Relaxed crystal structures

Zr2TiN (Immm), relaxed in PBEsol:
{"group": "Immm", "cell": {"a": 3.284, "b": 4.064, "c": 9.863}, "sites": [["Zr", "4i", 0, 0, 0.347], ["Ti", "2a", 0, 0, 0], ["N", "2d", 0.5, 0, 0.5]]}

Zr11Sn (P63/mmc), no spin, relaxed in r2SCAN:
{"group": "P6_3/mmc", "cell": {"a": 6.434, "c": 15.495}, "sites": [["Sn", "2c", "1/3", "2/3", 0.25], ["Zr", "6h", 0.83, 0.66, 0.25], ["Zr", "4f", "1/3", "2/3", 0.5728], ["Zr", "12k", 0.8336, 0.6672, 0.5855]]}

Zr22InSb (P-6m2), no spin, relaxed in r2SCAN:
{"group": "P-6m2", "cell": {"a": 6.432, "c": 15.502}, "sites": [["In", "1c", "1/3", "2/3", 0], ["Sb", "1f", "2/3", "1/3", 0.5], ["Zr", "3j", 0.829, 0.171, 0], ["Zr", "3k", 0.1695, 0.8305, 0.5], ["Zr", "2h", "1/3", "2/3", 0.3223], ["Zr", "2i", "2/3", "1/3", 0.1762], ["Zr", "6n", 0.8343, 0.1657, 0.3353], ["Zr", "6n", 0.1661, 0.8339, 0.1648]]}
